Relaxed structures from a DFT study of these cases:
- H2 adsorbed on amorphous TiO2 with 4.1 OH per nm², carrying the product of O-H* + Ru(EtCp)2 → O-Ru(EtCp)* + EtCpH
- the reaction Ru(EtCp)* + H2 → RuH(EtCp)* + H* (with that H on an atom that held the fragment) on amorphous TiO2 with 4.1 OH per nm², carrying the product of O-H* + Ru(EtCp)2 → O-Ru(EtCp)* + EtCpH
- the reaction Ru(EtCp)* + H2 → RuH* + EtCpH on amorphous TiO2 with 4.1 OH per nm², carrying the product of O-H* + Ru(EtCp)2 → O-Ru(EtCp)* + EtCpH

They can include metastable forms and reference structures, such as a clean host or a free molecule. Learned potentials proposed many of the starting structures, and made any amorphous part.

A slab (H6O75RuTi36), relaxed in r2SCAN+rVV10 with the first 47 atoms held:
118
Lattice="13 0 0 -6.5 11.2583 0 0 0 30" pbc="T T F"
O 7.145 3.862 6
O -3.152 5.491 6.403
O 4.19 3.112 6.476
O 3.922 0.177 6.751
Ti 8.773 4.061 6.781
O -2.293 8.465 6.923
O 9.6 2.466 7.042
Ti 5.65 3.967 7.07
Ti -2.344 6.75 7.476
Ti 3.905 1.723 7.724
O 5.365 5.664 7.66
Ti -2.189 10.043 7.885
O -0.652 6.258 7.987
Ti 9.406 1.253 8.396
O 8.118 4.448 8.43
O 4.618 8.38 8.356
O 4.009 11.092 8.418
O 5.609 2.754 8.466
O 7.615 0.843 8.588
O 2.293 1.978 8.579
O -0.467 9.516 8.633
O -3.709 9.711 8.83
Ti 5.281 6.845 9.042
O 4.681 0.531 9.054
O -3.212 6.684 9.059
O 7.301 7.459 9.077
O 1.489 4.777 9.332
O 6.505 10.214 9.358
Ti 4.756 9.804 9.48
Ti 6.247 1.338 9.596
Ti 8.244 5.801 9.605
Ti 0.102 5.889 9.558
Ti -5.104 9.102 9.731
O 9.808 2.031 9.946
O 3.756 6.204 9.909
Ti 1.299 1.832 10.098
Ti 0.307 9.35 10.187
O 2.165 9.78 10.227
O -0.526 1.768 10.281
O 6.402 5.481 10.282
O 0.693 7.411 10.531
Ti 2.87 4.807 10.566
O -1.097 5.112 10.661
O 4.293 3.589 10.766
O 5.373 8.192 10.752
O -0.17 11.157 10.923
O 1.778 0.325 10.963
O 6.763 2.577 11.136
Ti 10.985 1.433 11.204
O 8.902 5.044 11.157
O 1.813 3.076 11.349
O -1.38 8.967 11.286
O 4.395 10.731 11.27
Ti 5.794 4.259 11.449
O -4.412 8.76 11.432
Ti -2.453 4.967 11.843
Ti 2.676 10.124 11.947
O 1.961 5.516 12.082
O 8.812 0.716 12.181
O 10.695 3.07 12.162
Ti 1.534 7.305 12.227
O 4.621 5.603 12.308
O 3.141 8.131 12.278
Ti -2.844 8.578 12.326
Ti 5.063 7.522 12.353
O 0.974 9.289 12.439
O -2.464 6.765 12.535
Ti 2.147 0.055 12.736
Ti 7.434 1.748 12.69
Ti -0.739 10.255 12.768
O -2.725 10.56 12.781
O 6.747 6.947 13.019
O 11.885 1.193 13.122
Ti 1.858 3.348 13.22
O 6.155 3.944 13.42
O 5.47 9.002 13.42
O 6.286 0.65 13.53
O 2.169 1.624 13.607
O -5.595 10.346 13.648
O 0.443 6.736 13.744
O -2.198 4.784 13.807
Ti -1.489 3.029 13.896
O 0.249 3.679 13.939
H 0.444 5.77 13.884
Ti 5.407 10.809 13.935
O -3.826 8.17 14.046
Ti 7.285 8.347 14.018
O -1.119 9.015 13.962
O 3.48 10.441 14.034
O 8.254 2.672 14.119
Ti 4.666 5.04 14.113
O 3.188 4.063 14.26
Ti -2.974 6.465 14.43
O 4.157 6.835 14.486
H 7.094 0.374 14.984
O 8.491 5.586 14.958
Ti 7.325 4.274 15.063
O 10.676 2.49 15.38
Ti -0.123 7.707 15.355
O 1.205 9.068 15.447
O 7.866 0.404 15.59
O 5.786 5.193 15.651
O -1.83 6.96 15.664
O 6.695 8.024 15.681
Ti 2.749 10.143 15.707
O 5.745 11.122 15.686
Ti 8.942 1.979 15.793
Ti 4.984 7.326 16.031
H 6.018 10.353 16.21
O 4.201 8.978 16.412
O 7.949 3.28 16.516
O 0.805 6.719 16.457
Ru 2.465 7.854 16.468
O 9.811 0.464 16.841
H 10.78 0.516 16.877
H 3.667 5.669 17.546
O 3.88 6.604 17.454
H 2.122 8.529 17.82

A slab (C7H14O75RuTi36), relaxed in r2SCAN+rVV10 with the first 47 atoms held:
133
Lattice="13 0 0 -6.5 11.2583 0 0 0 30" pbc="T T F"
O 7.145 3.862 6
O -3.152 5.491 6.403
O 4.19 3.112 6.476
O 3.922 0.177 6.751
Ti 8.773 4.061 6.781
O -2.293 8.465 6.923
O 9.6 2.466 7.042
Ti 5.65 3.967 7.07
Ti -2.344 6.75 7.476
Ti 3.905 1.723 7.724
O 5.365 5.664 7.66
Ti -2.189 10.043 7.885
O -0.652 6.258 7.987
Ti 9.406 1.253 8.396
O 8.118 4.448 8.43
O 4.618 8.38 8.356
O 4.009 11.092 8.418
O 5.609 2.754 8.466
O 7.615 0.843 8.588
O 2.293 1.978 8.579
O -0.467 9.516 8.633
O -3.709 9.711 8.83
Ti 5.281 6.845 9.042
O 4.681 0.531 9.054
O -3.212 6.684 9.059
O 7.301 7.459 9.077
O 1.489 4.777 9.332
O 6.505 10.214 9.358
Ti 4.756 9.804 9.48
Ti 6.247 1.338 9.596
Ti 8.244 5.801 9.605
Ti 0.102 5.889 9.558
Ti -5.104 9.102 9.731
O 9.808 2.031 9.946
O 3.756 6.204 9.909
Ti 1.299 1.832 10.098
Ti 0.307 9.35 10.187
O 2.165 9.78 10.227
O -0.526 1.768 10.281
O 6.402 5.481 10.282
O 0.693 7.411 10.531
Ti 2.87 4.807 10.566
O -1.097 5.112 10.661
O 4.293 3.589 10.766
O 5.373 8.192 10.752
O -0.17 11.157 10.923
O 1.778 0.325 10.963
O 6.77 2.557 11.084
O 8.9 5.026 11.149
Ti 10.989 1.423 11.2
O -1.414 8.988 11.178
O 1.808 3.079 11.345
O 4.389 10.723 11.287
Ti 5.81 4.255 11.442
O -4.399 8.785 11.436
Ti -2.454 4.947 11.834
Ti 2.658 10.109 11.958
O 1.967 5.515 12.099
O 8.769 0.712 12.157
O 10.691 3.054 12.158
Ti 1.502 7.29 12.309
Ti -2.794 8.568 12.296
O 4.691 5.578 12.377
Ti 5.069 7.501 12.356
O 3.122 8.136 12.376
O 0.929 9.355 12.424
O -2.463 6.752 12.51
Ti -0.772 10.428 12.6
Ti 2.138 0.073 12.726
Ti 7.445 1.802 12.68
O -2.693 10.65 12.691
O 6.795 6.995 12.969
O 11.907 1.187 13.089
Ti 1.876 3.377 13.216
O 6.344 3.883 13.325
O 6.287 0.685 13.512
O 5.429 8.98 13.463
O 2.149 1.633 13.59
O -5.604 10.339 13.622
O -1.251 9.009 13.731
O -2.193 4.764 13.797
Ti -1.45 3.008 13.882
O 0.562 6.931 13.892
Ti 5.365 10.797 13.91
O 0.271 3.665 13.963
O -3.797 8.165 14.042
Ti 7.332 8.375 13.977
H 0.358 5.997 14.06
O 3.46 10.527 14.093
O 8.346 2.531 14.159
O 3.265 4.01 14.223
Ti 4.79 4.928 14.191
Ti -2.938 6.447 14.43
O 4.396 6.663 14.69
O 8.523 5.586 14.989
H 7.046 0.336 15.118
Ti 7.496 4.133 15.056
Ti -0.549 8.415 15.312
O 10.768 2.426 15.375
O -1.716 6.937 15.605
O 1.303 8.95 15.598
O 5.892 4.644 15.696
O 6.769 8.112 15.682
O 5.779 11.115 15.662
O 7.753 0.307 15.796
Ti 9.058 1.85 15.808
Ti 2.784 10.007 15.786
H 6.352 10.469 16.099
Ti 5.102 7.496 16.153
O -1.075 9.68 16.361
O 4.034 8.903 16.501
O 8.207 3.195 16.556
H 10.903 0.396 16.693
O 9.93 0.383 16.815
H 1.375 6.796 16.853
Ru 0.66 9.988 17.389
H 5.442 5.587 17.529
O 5.103 6.486 17.652
H 1.511 5.423 17.946
C 1.163 6.454 17.869
H 0.08 6.451 18.018
H 2.948 7.373 18.65
C 1.883 7.339 18.885
H 3.222 9.97 18.855
C 1.359 8.736 18.988
C 2.152 9.933 18.985
H 8.082 0.828 19.127
C 1.285 11.047 19.149
H -0.856 8.469 19.221
C -0.005 9.135 19.191
C -0.056 10.569 19.297
H -0.937 11.174 19.444
H 1.802 6.887 19.881
